Relaxed structures: P3121 BaZnO2(0001) on Fd-3m MgAl2O4(111)

2 cells of BaZnO2(0001) on 2 of MgAl2O4(111), with [11-20] along [1-10]; the film is strained by −2.8% and −2.8% in the plane and +3.2% along its normal. The learned potential PET-MAD placed the film on the substrate, for up to three pairs of terminations. DFT then relaxed up to 6 Å on each side of the interface, with the rest of the substrate held and the rest of the film rigid, and the same atoms of each slab alone.

The strained slab of P3121 BaZnO2(0001) alone (18 Ba, 36 O and 18 Zn atoms), relaxed in r2SCAN+rVV10:
72
Lattice="-2.8502 4.9368 0 -8.5507 -4.9368 0 0 0 33.6" pbc="T T F"
O -7.463 1.823 7.128
O -2.283 1.863 7.148
Zn -9.997 -1.58 7.343
Zn -4.397 -1.311 7.338
Ba -7.162 -2.844 7.935
O -5.993 -0.589 7.934
Ba -4.803 1.879 7.87
O -9.073 -0.39 8.233
O -2.92 -0.708 8.364
Zn -7.385 0.586 8.646
Zn -2.06 0.878 8.956
O -9.019 -3.694 9.897
O -6.3 1.231 10.115
O -3.32 1.842 10.31
O -6.217 -3.1 10.37
Ba -4.737 -1.023 10.388
Ba -10.435 -0.916 10.432
Zn -7.803 -2.878 11.312
Zn -4.949 2.009 11.309
O -8.68 -1.52 12.274
O -2.98 -1.52 12.274
Ba -7.622 0.822 12.504
Ba -1.922 0.821 12.504
O -7.886 -4.366 12.763
O -5.036 0.571 12.763
Zn -9.998 -0.914 13.673
Zn -4.298 -0.914 13.673
O -5.068 -2.417 14.537
O -2.218 2.52 14.537
Ba -7.645 -2.649 14.819
Ba -4.795 2.288 14.819
O -8.735 -0.299 15.108
O -3.035 -0.299 15.108
Zn -7.817 1.118 15.971
Zn -2.116 1.118 15.971
O -9.008 -3.712 16.875
O -6.158 1.224 16.875
Ba -10.351 -0.894 17.144
Ba -4.651 -0.894 17.144
O -6.145 -2.983 17.376
O -3.294 1.953 17.376
Zn -7.799 -2.918 18.28
Zn -4.949 2.019 18.28
O -8.68 -1.52 19.189
O -2.98 -1.52 19.189
Ba -7.622 0.822 19.419
Ba -1.922 0.821 19.419
O -7.886 -4.366 19.678
O -5.036 0.571 19.678
Zn -9.998 -0.914 20.588
Zn -4.298 -0.914 20.588
O -5.1 -2.382 21.439
O -2.128 2.528 21.548
Ba -4.704 2.392 21.59
Ba -7.644 -2.711 21.776
O -8.601 -0.306 21.892
O -3.066 -0.24 22.033
Zn -7.665 1.061 22.809
Zn -2.151 1.114 22.991
O -5.94 1.347 23.57
O -9.026 -3.817 23.898
Ba -4.865 -0.955 23.996
Ba -10.067 -0.883 24.119
O -6.041 -3.263 24.195
O -3.17 1.853 24.61
Zn -4.934 2.312 24.915
Zn -7.705 -2.912 25.178
O -7.712 -1.061 25.343
O -3.115 -1.536 25.952
Ba -1.673 0.509 26.291
O -7.672 -4.35 26.452
Ba -7.964 0.979 26.473

The interface (32 Al, 18 Ba, 16 Mg, 100 O and 18 Zn atoms), relaxed in r2SCAN+rVV10:
184
Lattice="-2.8502 4.9368 0 -8.5507 -4.9368 0 0 0 51.84" pbc="T T F"
Al -5.713 3.282 6.536
Mg -5.799 -3.348 6.915
Mg -2.748 1.707 6.989
O -4.177 -2.411 7.336
O -2.879 -0.136 7.318
O -4.407 2.514 7.324
O -7.181 -2.414 7.616
O -8.531 -0.075 7.619
O -2.866 4.926 7.645
O -9.865 -2.407 7.661
O -5.688 0.008 7.652
Al -8.509 -3.26 8.516
Al -9.927 -0.804 8.515
Al -7.168 -0.848 8.485
Al -4.369 -0.79 8.622
Al -1.313 -0.759 8.649
Al -5.72 1.55 8.624
O -2.849 -1.643 9.411
O -8.523 -1.63 9.594
O -7.317 -4.224 9.743
O -4.382 0.762 9.694
O -5.647 -1.461 9.755
O -1.308 0.702 9.75
O -6.938 0.78 9.758
O -2.896 3.453 9.751
Mg -5.743 -3.316 10.324
Mg -2.808 1.669 10.373
Al -8.542 -4.932 10.926
Al -5.72 -0.011 10.946
Mg -2.849 -1.645 11.439
Mg -8.552 -1.647 11.487
O -8.551 -3.468 12.168
O -10.129 -0.734 12.168
O -6.972 -0.734 12.168
O -4.429 -0.734 12.168
O -1.272 -0.734 12.168
O -5.7 1.469 12.168
O -5.7 -3.291 12.293
O -2.85 1.646 12.293
Al -7.126 -4.114 13.269
Al -5.7 -1.646 13.269
Al -7.126 0.823 13.269
Al -4.275 0.823 13.269
Al -1.425 0.823 13.269
Al -2.85 3.291 13.269
O -5.7 0 14.245
O 0 0 14.245
O -6.972 -2.557 14.37
O -4.429 -2.557 14.37
O -8.551 0.177 14.37
O -2.85 0.177 14.37
O -4.122 2.38 14.37
O -1.578 2.38 14.37
Mg -8.551 -1.646 15.015
Mg -2.85 -1.646 15.015
Al -5.7 -3.291 15.596
Al -2.85 1.646 15.596
Mg -5.7 0 16.178
Mg 0 0 16.178
O -6.972 -4.026 16.822
O -5.701 -1.823 16.822
O -7.279 0.911 16.822
O -4.122 0.911 16.822
O -1.578 0.911 16.822
O -2.85 3.114 16.822
O -8.551 -1.646 16.948
O -2.85 -1.646 16.948
Al -7.126 -2.468 17.924
Al -4.275 -2.468 17.924
Al -8.551 0 17.924
Al -2.85 0 17.924
Al -4.275 2.468 17.924
Al -1.425 2.468 17.924
O -5.7 -3.291 18.899
O -2.85 1.646 18.899
O -8.551 -3.114 19.024
O -9.823 -0.911 19.024
O -7.279 -0.911 19.024
O -4.122 -0.911 19.024
O -1.578 -0.911 19.024
O -5.7 1.822 19.024
Mg -8.549 -4.936 19.692
Mg -5.701 -0.001 19.661
Al -5.676 3.297 20.234
Al -8.579 -1.647 20.252
Mg -8.579 1.627 20.823
Mg -2.821 1.664 20.852
O -9.803 -2.363 21.498
O -7.285 -2.376 21.451
O -8.548 -0.176 21.475
O -2.85 -0.181 21.491
O -6.977 2.533 21.452
O -4.438 2.542 21.474
O -5.673 -0.015 21.631
O -0.009 0.004 21.629
Al -7.184 -0.867 22.496
Al -4.228 -0.866 22.514
Al -5.688 1.666 22.509
Al -8.56 -3.319 22.596
Al -10.019 -0.808 22.709
Al -1.383 -0.79 22.685
O -7.222 -4.117 23.643
O -8.515 -1.615 23.605
O -5.682 -1.571 23.64
O -5.736 3.264 23.56
O -2.884 3.384 23.637
O -6.951 0.715 23.659
O -1.309 0.787 23.698
O -4.43 0.712 23.791
Mg -8.505 1.557 24.34
Mg -2.827 1.661 24.322
Al -5.745 -0.147 24.617
Ba -8.419 -2.911 25.753
Ba -5.436 2.65 25.945
O -5.706 -3.098 26.297
O -5.917 0.071 26.285
O -2.846 1.992 26.342
Zn -7.672 0.469 27.243
Zn -2.447 0.669 27.513
O -8.432 -1.122 28.012
O -2.8 -0.994 28.178
Ba -5.472 -1.388 28.361
Ba -2.462 3.753 28.41
O -0.842 1.067 28.597
O -6.622 1.101 28.842
Zn -8.397 -2.476 29.459
Zn -5.573 2.459 29.576
O -3.867 2.597 30.386
O -6.806 -2.424 30.498
Ba -8.117 0.422 30.761
Ba -2.386 0.459 30.756
O -9.632 -1.693 30.881
O -3.867 -1.616 31.018
Zn -5.562 -1.568 31.843
Zn -2.712 3.369 31.843
O -6.443 -0.17 32.753
O -0.742 -0.17 32.753
Ba -8.235 -2.766 32.983
Ba -5.385 2.171 32.983
O -5.649 -3.017 33.242
O -2.798 1.92 33.242
Zn -7.761 0.435 34.152
Zn -2.06 0.435 34.152
O -8.531 -1.068 35.016
O -2.831 -1.068 35.016
Ba -5.408 -1.3 35.298
Ba -2.558 3.637 35.298
O -6.498 1.051 35.587
O -0.797 1.051 35.587
Zn -8.43 -2.47 36.45
Zn -5.58 2.467 36.45
O -6.771 -2.363 37.354
O -3.921 2.574 37.354
Ba -8.114 0.456 37.623
Ba -2.413 0.456 37.623
O -9.608 -1.634 37.855
O -3.907 -1.634 37.855
Zn -5.562 -1.568 38.758
Zn -2.712 3.369 38.758
O -6.443 -0.17 39.668
O -0.742 -0.17 39.668
Ba -8.235 -2.766 39.898
Ba -5.385 2.171 39.898
O -5.649 -3.017 40.157
O -2.798 1.92 40.157
Zn -7.767 0.481 41.127
Zn -2.026 0.456 41.13
Ba -5.301 -1.192 42.001
O -8.398 -0.999 42.044
Ba -2.368 3.694 42.046
O -2.699 -1.042 42.118
O -9.228 -3.704 42.317
O -6.453 1.127 42.528
Zn -5.35 2.327 43.472
Zn -8.135 -3.104 43.796
O -3.544 2.247 44.056
O -6.443 -2.14 44.191
Ba -8.13 -0.081 44.5
O -10.667 0.049 44.517
Ba -1.982 0.247 44.567
Zn -4.948 -1.937 45.075
Zn -2.29 3.228 45.078
O -9.161 -2.398 45.301
O -6.086 3.013 45.267

The strained slab of P3121 BaZnO2(0001) alone (18 Ba, 36 O and 18 Zn atoms), relaxed in r2SCAN+rVV10:
72
Lattice="-2.8502 4.9368 0 -8.5507 -4.9368 0 0 0 33.6" pbc="T T F"
O -6.59 -0.327 7.147
Ba -8.234 -2.356 7.16
Ba -5.258 1.831 7.324
O -2.731 2.075 7.618
O -6.587 -3.585 8.298
Zn -7.83 0.423 8.427
Zn -2.329 0.616 8.646
O -2.814 -1.133 8.989
O -8.348 -1.196 9.409
Ba -5.542 -1.461 9.494
Ba -2.387 3.866 9.617
O -6.371 1.1 9.707
O -0.99 1.023 9.994
Zn -5.535 2.549 10.617
Zn -8.42 -2.583 10.773
O -3.9 2.661 11.568
O -6.776 -2.455 11.71
Ba -8.025 0.455 11.827
O -3.921 -1.68 12.047
Ba -2.486 0.471 12.002
O -9.588 -1.595 12.137
Zn -5.559 -1.539 13.011
Zn -2.708 3.398 13.011
O -6.439 -0.141 13.921
O -0.739 -0.141 13.921
Ba -8.232 -2.737 14.151
Ba -5.382 2.2 14.151
O -5.645 -2.988 14.41
O -2.795 1.949 14.41
Zn -7.757 0.464 15.32
Zn -2.057 0.464 15.32
O -8.528 -1.039 16.184
O -2.827 -1.039 16.184
Ba -5.405 -1.271 16.466
Ba -2.554 3.666 16.466
O -6.494 1.08 16.755
O -0.794 1.08 16.755
Zn -8.427 -2.441 17.618
Zn -5.576 2.496 17.618
O -6.768 -2.334 18.522
O -3.917 2.603 18.522
Ba -8.111 0.485 18.791
Ba -2.41 0.485 18.791
O -9.604 -1.605 19.023
O -3.904 -1.605 19.023
Zn -5.559 -1.539 19.927
Zn -2.708 3.398 19.927
O -6.439 -0.141 20.836
O -0.739 -0.141 20.836
Ba -8.232 -2.737 21.066
Ba -5.382 2.2 21.066
O -5.645 -2.988 21.325
O -2.795 1.949 21.325
Zn -7.764 0.51 22.295
Zn -2.023 0.485 22.298
Ba -5.298 -1.163 23.169
O -8.395 -0.97 23.212
Ba -2.365 3.723 23.214
O -2.696 -1.013 23.286
O -9.225 -3.675 23.485
O -6.45 1.156 23.696
Zn -5.347 2.356 24.64
Zn -8.132 -3.075 24.964
O -3.541 2.276 25.224
O -6.439 -2.111 25.359
Ba -8.127 -0.052 25.668
O -10.663 0.078 25.685
Ba -1.979 0.276 25.735
Zn -4.944 -1.908 26.244
Zn -2.286 3.257 26.247
O -6.083 3.042 26.435
O -9.158 -2.369 26.469

The interface (32 Al, 18 Ba, 16 Mg, 100 O and 18 Zn atoms), relaxed in r2SCAN+rVV10:
184
Lattice="-2.8502 4.9368 0 -8.5507 -4.9368 0 0 0 53.76" pbc="T T F"
Al -5.713 3.282 6.914
Mg -5.799 -3.348 7.293
Mg -2.748 1.707 7.368
O -4.177 -2.411 7.715
O -2.879 -0.136 7.696
O -4.407 2.514 7.703
O -9.865 -2.407 8.039
O -7.181 -2.414 7.994
O -8.531 -0.075 7.997
O -5.688 0.008 8.031
O -2.866 4.926 8.023
Al -8.509 -3.26 8.894
Al -9.927 -0.804 8.894
Al -7.168 -0.848 8.864
Al -4.369 -0.79 9.001
Al -1.313 -0.759 9.028
Al -5.72 1.55 9.003
O -2.849 -1.643 9.789
O -8.523 -1.63 9.973
O -7.317 -4.224 10.122
O -5.647 -1.461 10.134
O -1.308 0.702 10.128
O -6.938 0.78 10.136
O -4.382 0.762 10.073
O -2.896 3.453 10.129
Mg -5.743 -3.316 10.703
Mg -2.808 1.669 10.752
Al -8.542 -4.932 11.304
Al -5.72 -0.011 11.325
Mg -2.849 -1.645 11.817
Mg -8.552 -1.647 11.865
O -8.551 -3.468 12.546
O -10.129 -0.734 12.546
O -6.972 -0.734 12.546
O -4.429 -0.734 12.546
O -1.272 -0.734 12.546
O -5.7 1.469 12.546
O -5.7 -3.291 12.672
O -2.85 1.646 12.672
Al -7.126 -4.114 13.648
Al -5.7 -1.646 13.648
Al -7.126 0.823 13.648
Al -4.275 0.823 13.648
Al -1.425 0.823 13.648
Al -2.85 3.291 13.648
O -5.7 0 14.623
O 0 0 14.623
O -6.972 -2.557 14.749
O -4.429 -2.557 14.749
O -8.551 0.177 14.749
O -2.85 0.177 14.749
O -4.122 2.38 14.749
O -1.578 2.38 14.749
Mg -8.551 -1.646 15.393
Mg -2.85 -1.646 15.393
Al -5.7 -3.291 15.975
Al -2.85 1.646 15.975
Mg -5.7 0 16.557
Mg 0 0 16.557
O -6.972 -4.026 17.201
O -5.701 -1.823 17.201
O -7.279 0.911 17.201
O -4.122 0.911 17.201
O -1.578 0.911 17.201
O -2.85 3.114 17.201
O -8.551 -1.646 17.326
O -2.85 -1.646 17.326
Al -7.126 -2.468 18.302
Al -4.275 -2.468 18.302
Al -8.551 0 18.302
Al -2.85 0 18.302
Al -4.275 2.468 18.302
Al -1.425 2.468 18.302
O -5.7 -3.291 19.278
O -2.85 1.646 19.278
O -8.551 -3.114 19.403
O -9.823 -0.911 19.403
O -7.279 -0.911 19.403
O -4.122 -0.911 19.403
O -1.578 -0.911 19.403
O -5.7 1.822 19.403
Mg -0.003 0.003 20.043
Mg -5.702 0.002 20.096
Al -8.536 -1.661 20.615
Al -2.85 -1.638 20.631
Mg -5.722 -3.3 21.205
Mg -2.842 1.666 21.222
O -9.78 -2.397 21.819
O -8.522 -0.184 21.814
O -4.468 2.539 21.848
O -7.257 -2.351 21.855
O -4.16 -2.376 21.896
O -2.873 -0.165 21.888
O -0.029 -0.005 21.962
O -5.699 0.027 22.083
Al -9.973 -0.843 22.885
Al -8.55 -3.307 23.007
Al -7.192 -0.842 22.955
Al -4.233 -0.83 22.99
Al -5.706 1.711 22.983
Al -4.255 4.104 23.015
O -10.001 0.759 23.856
O -2.819 3.293 23.86
O -8.559 -1.633 23.968
O -2.857 -1.646 23.982
O -5.708 -1.433 24.138
O -1.237 0.687 24.1
O -4.438 0.74 24.22
O -7.001 0.762 24.154
Mg -5.738 -3.234 24.625
Mg -2.787 1.586 24.647
Al -5.75 0.004 25.141
Ba -10.895 -0.342 25.826
O -6.1 -3.317 26.539
O -2.848 2.029 26.625
O -6.008 0.09 26.912
Zn -7.818 0.39 27.216
Zn -2.178 0.646 27.544
Ba -4.838 2.274 28.061
Ba -7.555 -2.668 28.33
O -0.575 0.142 28.312
O -8.84 -0.452 28.698
O -3.278 -0.468 28.714
Zn -10.61 -0.725 29.424
Zn -4.847 -0.706 29.589
O -5.967 -1.94 30.385
O -2.979 2.863 30.398
Ba -1.869 0.55 30.726
Ba -7.728 0.566 30.768
O -5.173 0.828 30.815
O -7.823 -4.211 30.921
Zn -4.334 2.279 31.729
Zn -7.247 -2.667 31.801
O -7.983 -1.204 32.713
O -2.283 -1.204 32.713
Ba -10.54 -0.95 32.944
Ba -4.839 -0.95 32.944
O -5.915 -3.315 33.202
O -3.065 1.621 33.202
Zn -7.849 0.24 34.112
Zn -2.148 0.24 34.112
O -6.162 0.156 34.976
O -0.461 0.156 34.976
Ba -7.523 -2.665 35.258
Ba -4.672 2.272 35.258
O -9.013 -0.546 35.547
O -3.313 -0.546 35.547
Zn -10.699 -0.633 36.411
Zn -4.998 -0.633 36.411
O -5.92 -2.016 37.315
O -3.07 2.92 37.315
Ba -7.69 0.556 37.583
Ba -1.989 0.556 37.583
O -7.984 -4.132 37.815
O -5.133 0.805 37.815
Zn -7.213 -2.666 38.719
Zn -4.363 2.271 38.719
O -7.983 -1.204 39.628
O -2.283 -1.204 39.628
Ba -10.54 -0.95 39.859
Ba -4.839 -0.95 39.859
O -5.915 -3.315 40.117
O -3.065 1.621 40.117
Zn -7.849 0.24 41.028
Zn -2.148 0.24 41.028
O -0.46 0.23 41.845
O -6.217 0.057 41.978
Ba -4.775 2.225 42.06
Ba -7.476 -2.658 42.171
O -9.082 -0.611 42.411
O -3.33 -0.514 42.446
Zn -10.77 -0.64 43.3
Zn -4.952 -0.667 43.416
O -3.245 2.909 44.064
O -5.755 -2.085 44.363
Ba -7.799 0.462 44.474
Ba -1.983 0.66 44.499
O -7.915 -4.037 44.578
O -5.073 0.785 44.823
Zn -4.697 2.549 45.294
Zn -7.499 -2.565 45.521
O -2.72 -1.119 46.214
O -7.508 -1.087 46.513
Ba -5.045 -0.755 46.813

The strained slab of P3121 BaZnO2(0001) alone (18 Ba, 36 O and 18 Zn atoms), relaxed in r2SCAN+rVV10:
72
Lattice="-2.8502 4.9368 0 -8.5507 -4.9368 0 0 0 34.56" pbc="T T F"
Ba -10.578 -0.696 6.872
O -9.071 1.288 7.18
O -2.907 2.062 7.482
Zn -7.796 0.53 8.166
Zn -2.22 0.66 8.377
O -0.499 0.115 8.844
O -6.316 0.161 9.115
Ba -7.443 -2.638 9.228
Ba -4.803 2.303 9.201
O -9.084 -0.703 9.337
O -3.251 -0.412 9.624
Zn -10.724 -0.722 10.277
Zn -4.973 -0.626 10.368
O -3.121 2.893 11.249
O -5.843 -2.067 11.269
Ba -7.726 0.46 11.521
Ba -1.931 0.568 11.636
O -7.879 -4.185 11.701
O -5.175 0.758 11.825
Zn -7.18 -2.692 12.657
Zn -4.385 2.242 12.659
O -7.971 -1.221 13.577
O -2.271 -1.221 13.577
Ba -10.528 -0.967 13.807
Ba -4.827 -0.967 13.807
O -5.903 -3.332 14.066
O -3.053 1.604 14.066
Zn -7.837 0.223 14.976
Zn -2.136 0.223 14.976
O -6.15 0.139 15.84
O -0.449 0.139 15.84
Ba -7.511 -2.682 16.122
Ba -4.66 2.254 16.122
O -9.001 -0.563 16.411
O -3.301 -0.563 16.411
Zn -10.687 -0.65 17.274
Zn -4.987 -0.65 17.274
O -5.908 -2.033 18.178
O -3.058 2.903 18.178
Ba -7.678 0.539 18.447
Ba -1.977 0.539 18.447
O -7.972 -4.149 18.679
O -5.121 0.788 18.679
Zn -7.201 -2.683 19.583
Zn -4.351 2.254 19.583
O -7.971 -1.221 20.492
O -2.271 -1.221 20.492
Ba -10.528 -0.967 20.723
Ba -4.827 -0.967 20.723
O -5.903 -3.332 20.981
O -3.053 1.604 20.981
Zn -7.837 0.223 21.891
Zn -2.136 0.223 21.891
O -0.448 0.213 22.709
O -6.205 0.04 22.842
Ba -4.764 2.208 22.924
Ba -7.464 -2.675 23.035
O -9.07 -0.628 23.275
O -3.318 -0.531 23.309
Zn -10.758 -0.657 24.164
Zn -4.94 -0.684 24.279
O -3.233 2.892 24.927
O -5.743 -2.102 25.227
Ba -7.787 0.445 25.338
O -7.903 -4.054 25.442
Ba -1.971 0.643 25.363
O -5.061 0.767 25.687
Zn -4.685 2.532 26.158
Zn -7.487 -2.582 26.385
O -2.708 -1.137 27.077
O -7.497 -1.104 27.377
Ba -5.033 -0.772 27.677
